Relaxed structures: F-43m AlAs(110) on Pnma CuSbS2(001)

5 cells of AlAs(110) on 5 of CuSbS2(001), with [1-1-2] along [1-10]; the film is strained by +3.0% and −2.7% in the plane and −0.4% along its normal. The learned potential PET-MAD placed the film on the substrate, for up to three pairs of terminations. DFT then relaxed up to 6 Å on each side of the interface, with the rest of the substrate held and the rest of the film rigid, and the same atoms of each slab alone.

The interface (45 Al, 45 As, 40 Cu, 80 S and 40 Sb atoms), relaxed in r2SCAN+rVV10:
250
Lattice="3.7688 6.0424 0 -15.0753 6.0424 0 0 0 60.48" pbc="T T F"
S -2.828 2.344 7.531
S 0.941 2.344 7.531
S -10.365 8.387 7.531
S -6.596 8.387 7.531
S -2.828 8.387 7.531
Cu -10.361 4.447 8.197
Cu -6.593 4.447 8.197
Cu -2.824 4.447 8.197
Cu 0.945 4.447 8.197
Cu -10.361 10.49 8.197
S -12.246 5.472 8.623
S -8.477 5.472 8.623
S -4.709 5.472 8.623
S -0.94 5.472 8.623
S 2.829 5.472 8.623
Sb -0.942 1.808 9.174
Sb -12.248 7.851 9.174
Sb -8.48 7.851 9.174
Sb -4.711 7.851 9.174
Sb -0.942 7.851 9.174
Sb -10.367 4.441 11.156
Sb -6.598 4.441 11.156
Sb -2.829 4.441 11.156
Sb 0.94 4.441 11.156
Sb -10.367 10.484 11.156
S -14.133 6.83 11.616
S -10.364 6.83 11.616
S -6.596 6.83 11.616
S -2.827 6.83 11.616
S 0.942 6.83 11.616
Cu -0.942 1.506 12.682
Cu -12.249 7.549 12.682
Cu -8.48 7.549 12.682
Cu -4.711 7.549 12.682
Cu -0.942 7.549 12.682
S -8.48 3.78 12.768
S -4.711 3.779 12.768
S -0.942 3.78 12.768
S -12.249 9.822 12.768
S -8.48 9.822 12.768
S -0.942 0.758 14.835
S -12.249 6.801 14.835
S -8.48 6.801 14.835
S -4.711 6.801 14.835
S -0.942 6.801 14.835
Cu -8.48 4.527 14.921
Cu -4.711 4.527 14.921
Cu -0.942 4.527 14.921
Cu -12.249 10.57 14.921
Cu -8.48 10.57 14.921
S -6.595 3.773 16.005
S -2.827 3.773 16.005
S 0.942 3.773 16.005
S -10.364 9.816 16.005
S -6.595 9.816 16.005
Sb -2.827 1.37 16.489
Sb -14.133 7.412 16.489
Sb -10.364 7.412 16.489
Sb -6.595 7.412 16.489
Sb -2.827 7.412 16.489
Sb -8.48 4.672 18.322
Sb -4.711 4.672 18.322
Sb -0.942 4.672 18.322
Sb 2.827 4.672 18.322
Sb -8.48 10.715 18.322
S -4.711 2.269 18.806
S -0.942 2.269 18.806
S -12.249 8.311 18.806
S -8.48 8.311 18.806
S -4.711 8.311 18.806
Cu -2.827 1.515 19.89
Cu 0.942 1.515 19.89
Cu -10.364 7.557 19.89
Cu -6.595 7.557 19.89
Cu -2.827 7.557 19.89
S -10.364 5.284 19.976
S -6.595 5.284 19.976
S -2.827 5.284 19.976
S 0.942 5.284 19.976
S -10.364 11.327 19.976
S -2.827 2.263 22.042
S 0.942 2.263 22.042
S -10.364 8.305 22.042
S -6.595 8.305 22.042
S -2.827 8.305 22.042
Cu -10.364 4.536 22.129
Cu -6.595 4.536 22.129
Cu -2.827 4.536 22.129
Cu 0.942 4.536 22.129
Cu -10.364 10.579 22.129
S -12.249 5.29 23.212
S -8.48 5.29 23.212
S -4.711 5.29 23.212
S -0.942 5.29 23.212
S 2.827 5.29 23.212
Sb -0.942 1.651 23.696
Sb -12.249 7.694 23.696
Sb -8.48 7.694 23.696
Sb -4.711 7.694 23.696
Sb -0.942 7.694 23.696
Sb -10.364 4.391 25.529
Sb -6.595 4.391 25.529
Sb -2.827 4.391 25.529
Sb 0.942 4.391 25.529
Sb -10.364 10.434 25.529
S -14.133 6.795 26.014
S -10.364 6.795 26.014
S -6.595 6.795 26.014
S -2.827 6.795 26.014
S 0.942 6.795 26.014
Cu -0.942 1.506 27.097
Cu -12.249 7.549 27.097
Cu -8.48 7.549 27.097
Cu -4.711 7.549 27.097
Cu -0.942 7.549 27.097
S -8.48 3.78 27.183
S -4.711 3.779 27.183
S -0.942 3.78 27.183
S -12.249 9.822 27.183
S -8.48 9.822 27.183
S -0.942 0.758 29.25
S -12.249 6.801 29.25
S -8.48 6.801 29.25
S -4.711 6.801 29.25
S -0.942 6.801 29.25
Cu -8.48 4.527 29.336
Cu -4.711 4.527 29.336
Cu -0.942 4.527 29.336
Cu -12.249 10.57 29.336
Cu -8.48 10.57 29.336
S -2.838 3.731 30.275
S 0.944 3.89 30.343
S -6.596 3.909 30.442
S -10.35 9.736 30.373
S -6.593 9.824 30.403
Sb -6.582 7.434 30.836
Sb 0.903 1.549 30.861
Sb -10.355 7.309 30.901
Sb -2.799 7.567 30.854
Sb -2.811 1.37 30.96
Sb -8.994 10.496 32.542
Sb -2.278 4.652 32.817
S -1.093 2.468 33.034
S -4.654 8.362 33.183
Sb -8.779 4.722 33.251
S -8.836 8.135 33.299
S -11.216 11.276 33.312
Sb -4.893 3.333 33.481
Sb 2.057 3.445 33.548
Cu -6.694 7.512 33.526
S -6.422 5.415 34.331
S 0.91 5.269 34.758
S -10.653 4.705 34.866
Cu -1.822 1.358 34.952
Cu -10.062 7.045 35.021
Cu -3.524 7.892 34.988
S -12.188 7.781 35.11
S -2.938 5.803 35.258
Cu -14.799 6.142 35.314
S -3.67 2.59 35.423
As -0.325 2.056 36.771
Al 0.316 4.425 36.796
Al -6.667 5.6 36.768
As -8.462 7.22 36.751
Al -7.802 9.597 36.83
As -9.931 10.727 36.828
As -7.153 3.235 36.871
As -1.681 5.793 37.125
Al -13.182 7.07 37.085
Al -5.031 2.168 37.159
As -5.229 6.341 38.713
Al -1.51 1.507 38.836
As 1.66 5.154 38.756
Al -9.675 6.517 38.803
Al -11.212 10.117 38.809
As -6.541 10.157 38.839
As -11.783 7.732 38.93
Al -4.586 8.726 38.877
As -3.587 2.75 39.001
Al -3.145 5.133 38.962
As -0.21 2.172 40.825
As -7.028 3.376 40.838
Al 0.393 4.566 40.809
Al -6.423 5.781 40.817
Al -13.158 7.032 40.846
Al -7.893 9.483 40.811
Al -4.941 2.145 40.915
As -1.722 5.798 40.85
As -8.471 7.078 40.86
As -10 10.694 40.858
Al -1.505 1.572 42.836
As -3.601 2.8 42.835
Al -3.012 5.197 42.836
As 1.675 5.218 42.835
Al -9.796 6.406 42.836
As -5.108 6.426 42.835
As -11.892 7.635 42.835
Al -4.52 8.823 42.836
Al -11.304 10.031 42.836
As -6.616 10.052 42.835
Al -4.897 2.176 44.831
As -0.209 2.196 44.83
As -6.993 3.405 44.83
Al 0.38 4.593 44.831
Al -6.404 5.801 44.831
As -1.716 5.822 44.83
Al -13.188 7.01 44.831
As -8.5 7.03 44.83
Al -7.912 9.427 44.831
As -10.008 10.656 44.83
Al -1.505 1.572 46.826
As -3.601 2.8 46.825
Al -3.012 5.197 46.826
As 1.675 5.218 46.825
Al -9.796 6.406 46.826
As -5.108 6.426 46.825
As -11.892 7.635 46.825
Al -4.52 8.823 46.826
Al -11.304 10.031 46.826
As -6.616 10.052 46.825
Al -4.91 2.167 48.799
As -0.233 2.184 48.836
As -7.017 3.392 48.836
Al 0.367 4.584 48.799
Al -6.417 5.793 48.799
As -1.741 5.809 48.836
Al -13.201 7.001 48.799
As -8.525 7.018 48.836
Al -7.925 9.418 48.799
As -10.032 10.643 48.836
As -3.591 2.804 50.791
As 1.686 5.22 50.791
As -5.098 6.429 50.791
As -11.882 7.637 50.791
As -6.606 10.054 50.791
Al -1.489 1.578 50.904
Al -2.996 5.203 50.904
Al -9.78 6.412 50.904
Al -4.504 8.829 50.904
Al -11.288 10.037 50.904
Al -0.02 4.423 52.317
Al -6.804 5.632 52.317
Al -13.588 6.84 52.317
Al -1.528 8.049 52.317
Al -8.312 9.257 52.317
As -0.357 2.144 53.008
As -7.141 3.353 53.008
As -1.865 5.77 53.008
As -8.649 6.978 53.008
As -10.156 10.604 53.008

The strained slab of F-43m AlAs(110) alone (45 Al and 45 As atoms), relaxed in r2SCAN+rVV10:
90
Lattice="3.7688 6.0424 0 -15.0753 6.0424 0 0 0 30.24" pbc="T T F"
As -0.401 2.193 6.937
As -7.185 3.401 6.937
As -1.908 5.818 6.937
As -8.692 7.027 6.937
As -10.2 10.652 6.937
Al -0.054 4.473 7.626
Al -6.838 5.682 7.626
Al -13.622 6.89 7.625
Al -1.561 8.099 7.626
Al -8.345 9.307 7.626
Al -1.532 1.633 9.048
Al -3.04 5.258 9.048
Al -9.824 6.467 9.048
Al -4.547 8.884 9.048
Al -11.331 10.092 9.048
As -3.633 2.86 9.152
As 1.643 5.277 9.152
As -5.14 6.486 9.152
As -11.925 7.694 9.152
As -6.648 10.111 9.152
Al -4.947 2.219 11.149
As -0.274 2.234 11.109
As -7.058 3.443 11.109
Al 0.33 4.636 11.149
Al -6.454 5.844 11.149
As -1.781 5.86 11.109
Al -13.238 7.053 11.149
As -8.565 7.068 11.109
Al -7.962 9.47 11.149
As -10.073 10.694 11.108
Al -1.547 1.621 13.124
As -3.643 2.85 13.123
Al -3.055 5.246 13.124
As 1.633 5.267 13.123
Al -9.839 6.455 13.124
As -5.151 6.475 13.123
As -11.935 7.684 13.123
Al -4.562 8.872 13.124
Al -11.346 10.08 13.124
As -6.658 10.101 13.123
Al -4.939 2.225 15.119
As -0.251 2.245 15.118
As -7.035 3.454 15.118
Al 0.337 4.642 15.119
Al -6.447 5.851 15.119
As -1.759 5.871 15.118
Al -13.231 7.059 15.119
As -8.543 7.079 15.118
Al -7.954 9.476 15.119
As -10.05 10.705 15.118
Al -1.547 1.621 17.114
As -3.643 2.85 17.113
Al -3.055 5.246 17.114
As 1.633 5.267 17.113
Al -9.839 6.455 17.114
As -5.151 6.475 17.113
As -11.935 7.684 17.113
Al -4.562 8.872 17.114
Al -11.346 10.08 17.114
As -6.658 10.101 17.113
Al -4.952 2.217 19.087
As -0.276 2.233 19.124
As -7.06 3.442 19.124
Al 0.324 4.634 19.087
Al -6.46 5.842 19.087
As -1.783 5.859 19.124
Al -13.244 7.051 19.087
As -8.567 7.067 19.124
Al -7.967 9.467 19.087
As -10.075 10.693 19.124
As -3.633 2.853 21.079
As 1.643 5.27 21.079
As -5.141 6.478 21.079
As -11.925 7.687 21.079
As -6.648 10.104 21.079
Al -1.531 1.627 21.192
Al -3.039 5.252 21.192
Al -9.823 6.461 21.192
Al -4.546 8.878 21.192
Al -11.33 10.086 21.192
Al -0.063 4.472 22.604
Al -6.847 5.681 22.604
Al -13.631 6.889 22.604
Al -1.57 8.098 22.604
Al -8.354 9.306 22.604
As -0.4 2.193 23.296
As -7.184 3.402 23.296
As -1.907 5.819 23.296
As -8.691 7.027 23.296
As -10.199 10.653 23.296

The interface (45 Al, 45 As, 40 Cu, 80 S and 40 Sb atoms), relaxed in r2SCAN+rVV10:
250
Lattice="3.7688 6.0424 0 -15.0753 6.0424 0 0 0 60.48" pbc="T T F"
Sb -10.359 4.495 7.656
Sb -6.59 4.495 7.656
Sb -2.821 4.495 7.656
Sb 0.948 4.495 7.656
Sb -10.359 10.537 7.656
S -14.128 6.824 8.035
S -10.359 6.824 8.035
S -6.591 6.824 8.035
S -2.822 6.824 8.035
S 0.947 6.824 8.035
Cu -0.935 1.495 9.103
Cu -12.241 7.538 9.103
Cu -8.473 7.538 9.103
Cu -4.704 7.538 9.103
Cu -0.935 7.538 9.103
S -8.476 3.757 9.233
S -4.707 3.757 9.233
S -0.938 3.757 9.233
S -12.245 9.799 9.233
S -8.476 9.799 9.233
S -0.946 0.765 11.269
S -12.253 6.808 11.269
S -8.484 6.808 11.269
S -4.715 6.808 11.269
S -0.946 6.808 11.269
Cu -8.481 4.528 11.367
Cu -4.712 4.528 11.367
Cu -0.943 4.528 11.367
Cu 2.826 4.528 11.367
Cu -8.481 10.571 11.367
S -6.595 3.773 12.426
S -2.827 3.773 12.426
S 0.942 3.773 12.426
S -10.364 9.816 12.426
S -6.595 9.816 12.426
Sb -2.827 1.37 12.91
Sb -14.133 7.412 12.91
Sb -10.364 7.412 12.91
Sb -6.595 7.412 12.91
Sb -2.827 7.412 12.91
Sb -8.48 4.672 14.743
Sb -4.711 4.672 14.743
Sb -0.942 4.672 14.743
Sb 2.827 4.672 14.743
Sb -8.48 10.715 14.743
S -4.711 2.269 15.228
S -0.942 2.269 15.228
S -12.249 8.311 15.228
S -8.48 8.311 15.228
S -4.711 8.311 15.228
Cu -2.827 1.515 16.311
Cu 0.942 1.515 16.311
Cu -10.364 7.557 16.311
Cu -6.595 7.557 16.311
Cu -2.827 7.557 16.311
S -10.364 5.284 16.397
S -6.595 5.284 16.397
S -2.827 5.284 16.397
S 0.942 5.284 16.397
S -10.364 11.327 16.397
S -2.827 2.263 18.464
S 0.942 2.263 18.464
S -10.364 8.305 18.464
S -6.595 8.305 18.464
S -2.827 8.305 18.464
Cu -10.364 4.536 18.55
Cu -6.595 4.536 18.55
Cu -2.827 4.536 18.55
Cu 0.942 4.536 18.55
Cu -10.364 10.579 18.55
S -12.249 5.29 19.634
S -8.48 5.29 19.634
S -4.711 5.29 19.634
S -0.942 5.29 19.634
S 2.827 5.29 19.634
Sb -0.942 1.651 20.118
Sb -12.249 7.694 20.118
Sb -8.48 7.694 20.118
Sb -4.711 7.694 20.118
Sb -0.942 7.694 20.118
Sb -10.364 4.391 21.951
Sb -6.595 4.391 21.951
Sb -2.827 4.391 21.951
Sb 0.942 4.391 21.951
Sb -10.364 10.434 21.951
S -14.133 6.795 22.435
S -10.364 6.795 22.435
S -6.595 6.795 22.435
S -2.827 6.795 22.435
S 0.942 6.795 22.435
Cu -0.942 1.506 23.519
Cu -12.249 7.549 23.519
Cu -8.48 7.549 23.519
Cu -4.711 7.549 23.519
Cu -0.942 7.549 23.519
S -8.48 3.78 23.605
S -4.711 3.779 23.605
S -0.942 3.78 23.605
S -12.249 9.822 23.605
S -8.48 9.822 23.605
S -0.942 0.758 25.672
S -12.249 6.801 25.672
S -8.48 6.801 25.672
S -4.711 6.801 25.672
S -0.942 6.801 25.672
Cu -8.48 4.527 25.758
Cu -4.711 4.527 25.758
Cu -0.942 4.527 25.758
Cu -12.249 10.57 25.758
Cu -8.48 10.57 25.758
S -6.595 3.773 26.841
S -2.827 3.773 26.841
S 0.942 3.773 26.841
S -10.364 9.816 26.841
S -6.595 9.816 26.841
Sb -2.827 1.37 27.326
Sb -14.133 7.412 27.326
Sb -10.364 7.412 27.326
Sb -6.595 7.412 27.326
Sb -2.827 7.412 27.326
Sb -8.48 4.672 29.159
Sb -4.711 4.672 29.159
Sb -0.942 4.672 29.159
Sb 2.827 4.672 29.159
Sb -8.48 10.715 29.159
S -4.711 2.269 29.643
S -0.942 2.269 29.643
S -12.249 8.311 29.643
S -8.48 8.311 29.643
S -4.711 8.311 29.643
Cu -2.824 1.454 30.584
Cu 0.957 1.551 30.741
Cu -10.37 7.545 30.716
S 0.995 5.243 30.764
S -10.411 5.267 30.833
S -6.529 5.286 30.838
S -2.913 5.307 30.79
Cu -2.819 7.613 30.816
S -10.323 11.371 30.825
Cu -6.6 7.588 30.851
S -2.784 2.296 32.648
S -10.285 8.551 32.726
S 0.96 2.245 32.935
Cu -10.594 4.31 32.93
Cu -6.146 4.497 33.002
Cu -3.151 4.476 32.992
Cu 1.185 4.505 32.981
S -2.641 8.259 32.987
S -6.786 8.069 33.13
Cu -10.092 10.8 33.1
S -0.966 5.088 33.292
S -8.403 4.542 33.633
S 2.945 5.263 34.129
Sb -0.615 7.247 34.071
S -12.003 5.64 34.235
Sb -12.037 8.167 34.307
S -4.605 5.374 34.471
Sb -8.627 6.843 34.488
Sb -0.88 1.58 34.668
Sb -4.645 8.084 34.766
Al -12.348 5.614 36.546
As -9.112 9.323 36.546
As -0.852 4.625 36.551
Al -5.325 4.7 36.562
As -2.372 8.421 36.683
As -7.348 6.011 36.786
As -14.222 7.176 36.767
Al -0.415 6.99 36.893
Al -7.008 8.354 37.133
Al 1.132 3.504 37.176
As -10.957 6.476 38.51
As -2.619 1.733 38.633
As -4.06 5.362 38.605
Al -10.245 8.837 38.627
Al -0.515 0.518 38.696
Al -1.952 4.131 38.659
Al -8.786 5.418 38.687
Al -3.477 7.762 38.728
As -12.274 10.2 38.744
As -5.51 9.072 38.833
Al -5.356 4.74 40.625
Al -12.158 5.909 40.617
Al 1.409 3.512 40.695
As -0.693 4.733 40.685
As -7.467 5.973 40.678
Al -0.097 7.128 40.67
As -14.257 7.162 40.672
Al -6.917 8.364 40.723
As -2.175 8.381 40.699
As -9.021 9.554 40.654
Al -0.48 0.494 42.665
As -2.576 1.722 42.664
Al -1.987 4.119 42.665
Al -8.771 5.328 42.665
As -4.083 5.348 42.664
As -10.867 6.556 42.664
Al -3.495 7.745 42.665
Al -10.279 8.953 42.665
As -5.591 8.973 42.664
As -12.375 10.182 42.664
Al 1.404 3.515 44.66
Al -5.379 4.723 44.66
As -0.691 4.744 44.659
Al -12.163 5.932 44.66
As -7.475 5.952 44.659
Al -0.103 7.14 44.66
As -14.259 7.161 44.659
Al -6.887 8.349 44.66
As -2.199 8.369 44.659
As -8.983 9.578 44.659
Al -0.48 0.494 46.655
As -2.576 1.722 46.654
Al -1.987 4.119 46.655
Al -8.771 5.328 46.655
As -4.083 5.348 46.654
As -10.867 6.556 46.654
Al -3.495 7.745 46.655
Al -10.279 8.953 46.655
As -5.591 8.973 46.654
As -12.375 10.182 46.654
Al 1.391 3.506 48.628
Al -5.392 4.715 48.628
Al -12.176 5.923 48.628
Al -0.116 7.132 48.628
Al -6.9 8.34 48.628
As -0.716 4.731 48.665
As -7.5 5.94 48.665
As -14.284 7.148 48.665
As -2.223 8.357 48.665
As -9.007 9.565 48.665
As -2.566 1.725 50.62
As -4.073 5.351 50.62
As -10.857 6.559 50.62
As -5.581 8.976 50.62
As -12.365 10.185 50.62
Al -0.464 0.5 50.733
Al -1.971 4.125 50.733
Al -8.755 5.333 50.733
Al -3.479 7.75 50.733
Al -10.263 8.959 50.733
Al 1.004 3.345 52.145
Al -5.779 4.554 52.145
Al -12.563 5.762 52.145
Al -0.503 6.971 52.145
Al -7.287 8.179 52.145
As -0.84 4.692 52.837
As -7.624 5.9 52.837
As -14.408 7.109 52.837
As -2.347 8.317 52.837
As -9.131 9.526 52.837
